Relaxed structures from a DFT study of aniline adsorbed on bare W(110)

They can include metastable forms and reference structures, such as a clean host or a free molecule. Learned potentials proposed many of the starting structures, and made any amorphous part.

A slab (C6H7NW64), relaxed in r2SCAN+rVV10 with the first 32 atoms held:
78
Lattice="10.9511 0 0 -3.6504 10.3248 0 0 0 28" pbc="T T F"
W 0.913 1.291 5
W 3.65 1.291 5
W 6.388 1.291 5
W 9.126 1.291 5
W 0 3.872 5
W 2.738 3.872 5
W 5.476 3.872 5
W 8.213 3.872 5
W -0.913 6.453 5
W 1.825 6.453 5
W 4.563 6.453 5
W 7.301 6.453 5
W -1.825 9.034 5
W 0.913 9.034 5
W 3.65 9.034 5
W 6.388 9.034 5
W 0 0 7.235
W 2.738 0 7.235
W 5.476 0 7.235
W 8.213 0 7.235
W -0.913 2.581 7.235
W 1.825 2.581 7.235
W 4.563 2.581 7.235
W 7.301 2.581 7.235
W -1.825 5.162 7.235
W 0.913 5.162 7.235
W 3.65 5.162 7.235
W 6.388 5.162 7.235
W -2.738 7.744 7.235
W 0 7.744 7.235
W 2.738 7.744 7.235
W 5.476 7.744 7.235
W 0.915 1.276 9.468
W 3.645 1.306 9.482
W 6.38 1.298 9.481
W 9.135 1.28 9.484
W 0.008 3.862 9.478
W 2.758 3.872 9.469
W 5.489 3.874 9.477
W 8.215 3.869 9.472
W -0.908 6.447 9.467
W 7.307 6.449 9.485
W 1.826 6.453 9.467
W 4.563 6.454 9.483
W -1.841 9.028 9.471
W 0.9 9.043 9.479
W 3.651 9.035 9.473
W 6.381 9.024 9.465
W 7.313 2.578 11.639
W -1.81 5.152 11.641
W 0.92 5.18 11.63
W 3.657 5.175 11.611
W 6.395 5.159 11.644
W -2.727 7.729 11.623
W 0.02 7.715 11.627
W 2.746 7.741 11.648
W 5.481 7.747 11.631
W 1.857 10.296 11.623
W 4.557 10.324 11.639
W 1.8 2.595 11.693
W 4.571 2.561 11.736
W 10.009 2.616 11.654
W -3.642 10.312 11.739
W -0.884 10.279 11.746
C 0.331 1.874 13.599
C 2.776 1.682 13.779
C 2.698 0.231 13.914
C 0.166 0.442 13.887
N 4.072 2.301 13.944
H -0.541 2.492 13.895
C 1.62 2.527 13.871
C -2.289 9.97 13.873
H -2.36 8.952 14.246
H 4.74 1.704 14.42
H 4.011 3.195 14.422
H 1.661 3.467 14.408
H 10.266 0.11 14.469
H -0.194 10.051 14.504

A slab (C6H7NW64), relaxed in rev-vdW-DF2 with the first 32 atoms held:
78
Lattice="10.9873 0 0 -3.6624 10.3589 0 0 0 28.0924" pbc="T T F"
W 0.916 1.295 5.016
W 3.662 1.295 5.016
W 6.409 1.295 5.016
W 9.156 1.295 5.016
W 0 3.885 5.016
W 2.747 3.885 5.016
W 5.494 3.885 5.016
W 8.24 3.885 5.016
W -0.916 6.474 5.016
W 1.831 6.474 5.016
W 4.578 6.474 5.016
W 7.325 6.474 5.016
W -1.831 9.064 5.016
W 0.916 9.064 5.016
W 3.662 9.064 5.016
W 6.409 9.064 5.016
W 0 0 7.259
W 2.747 0 7.259
W 5.494 0 7.259
W 8.24 0 7.259
W -0.916 2.59 7.259
W 1.831 2.59 7.259
W 4.578 2.59 7.259
W 7.325 2.59 7.259
W -1.831 5.179 7.259
W 0.916 5.179 7.259
W 3.662 5.179 7.259
W 6.409 5.179 7.259
W -2.747 7.77 7.259
W 0 7.77 7.259
W 2.747 7.77 7.259
W 5.494 7.77 7.259
W 0.917 1.28 9.495
W 3.655 1.31 9.51
W 6.401 1.304 9.508
W 9.165 1.284 9.512
W 0.01 3.875 9.505
W 2.767 3.885 9.497
W 5.506 3.886 9.506
W 8.244 3.881 9.501
W -0.911 6.469 9.495
W 1.832 6.476 9.495
W 4.579 6.476 9.511
W 7.331 6.471 9.513
W -1.845 9.06 9.497
W 0.902 9.074 9.507
W 3.664 9.065 9.502
W 6.403 9.054 9.492
W 3.673 5.197 11.647
W 8.236 -0.001 11.67
W 1.809 2.604 11.722
W 7.34 2.588 11.673
W 10.048 2.629 11.684
W -1.814 5.171 11.674
W 0.928 5.204 11.659
W 6.419 5.178 11.678
W -2.74 7.749 11.657
W 0.014 7.745 11.661
W 2.753 7.769 11.682
W 5.496 7.772 11.667
W 1.862 10.334 11.655
W 4.593 2.57 11.76
W -3.646 10.343 11.758
W -0.889 10.317 11.775
C 0.342 1.94 13.655
C 2.792 1.723 13.831
C 0.168 0.502 13.925
C 1.641 2.577 13.921
C -2.306 10.053 13.938
C 2.699 0.267 13.958
N 4.1 2.329 13.98
H -0.529 2.57 13.955
H -2.39 9.029 14.313
H 1.697 3.542 14.428
H 10.281 0.168 14.487
H 4.773 1.721 14.457
H 4.059 3.235 14.458
H -0.196 10.107 14.541

A slab (C6H7NW64), relaxed in vdW-DF2 with the first 32 atoms held:
78
Lattice="11.2424 0 0 -3.7475 10.5994 0 0 0 28.7448" pbc="T T F"
W 0.937 1.325 5.133
W 3.747 1.325 5.133
W 6.558 1.325 5.133
W 9.369 1.325 5.133
W 0 3.975 5.133
W 2.811 3.975 5.133
W 5.622 3.975 5.133
W 8.431 3.975 5.133
W -0.937 6.625 5.133
W 1.873 6.625 5.133
W 4.684 6.625 5.133
W 7.495 6.625 5.133
W -1.874 9.274 5.133
W 0.937 9.274 5.133
W 3.747 9.274 5.133
W 6.558 9.274 5.133
W 0 0 7.428
W 2.811 0 7.428
W 5.622 0 7.428
W 8.431 0 7.428
W -0.937 2.65 7.428
W 1.873 2.65 7.428
W 4.684 2.65 7.428
W 7.495 2.65 7.428
W -1.874 5.299 7.428
W 0.937 5.299 7.428
W 3.747 5.299 7.428
W 6.558 5.299 7.428
W -2.811 7.95 7.428
W 0 7.95 7.428
W 2.811 7.95 7.428
W 5.622 7.95 7.428
W 0.938 1.309 9.732
W 3.737 1.342 9.744
W 6.548 1.336 9.729
W 9.377 1.315 9.736
W 0.008 3.965 9.729
W 2.829 3.974 9.724
W 5.632 3.975 9.733
W 8.437 3.969 9.725
W -0.935 6.621 9.714
W 1.874 6.628 9.716
W 4.684 6.626 9.734
W 7.499 6.62 9.735
W -1.888 9.272 9.723
W 0.921 9.285 9.727
W 3.749 9.274 9.724
W 6.551 9.266 9.719
W 8.427 0 11.939
W 7.514 2.647 11.948
W -1.855 5.291 11.946
W 0.95 5.335 11.924
W 3.763 5.326 11.921
W 0.002 7.931 11.933
W 5.621 7.949 11.945
W 8.431 7.923 11.926
W 1.901 10.581 11.924
W 4.703 2.633 12.035
W 1.844 2.682 11.997
W 10.285 2.69 11.963
W 6.567 5.3 11.954
W 2.813 7.954 11.954
W -3.736 10.571 12.031
W -0.901 10.551 12.044
C 0.374 2.046 14.128
C 2.715 0.332 14.331
C 0.211 0.599 14.345
C 2.836 1.789 14.283
C 1.699 2.64 14.324
N 4.164 2.38 14.374
H -0.463 2.672 14.447
C -2.377 10.388 14.436
H 1.789 3.648 14.707
H 10.529 0.241 14.779
H 4.834 1.772 14.841
H 4.154 3.285 14.841
H -2.476 9.365 14.774
H -0.237 10.381 14.822
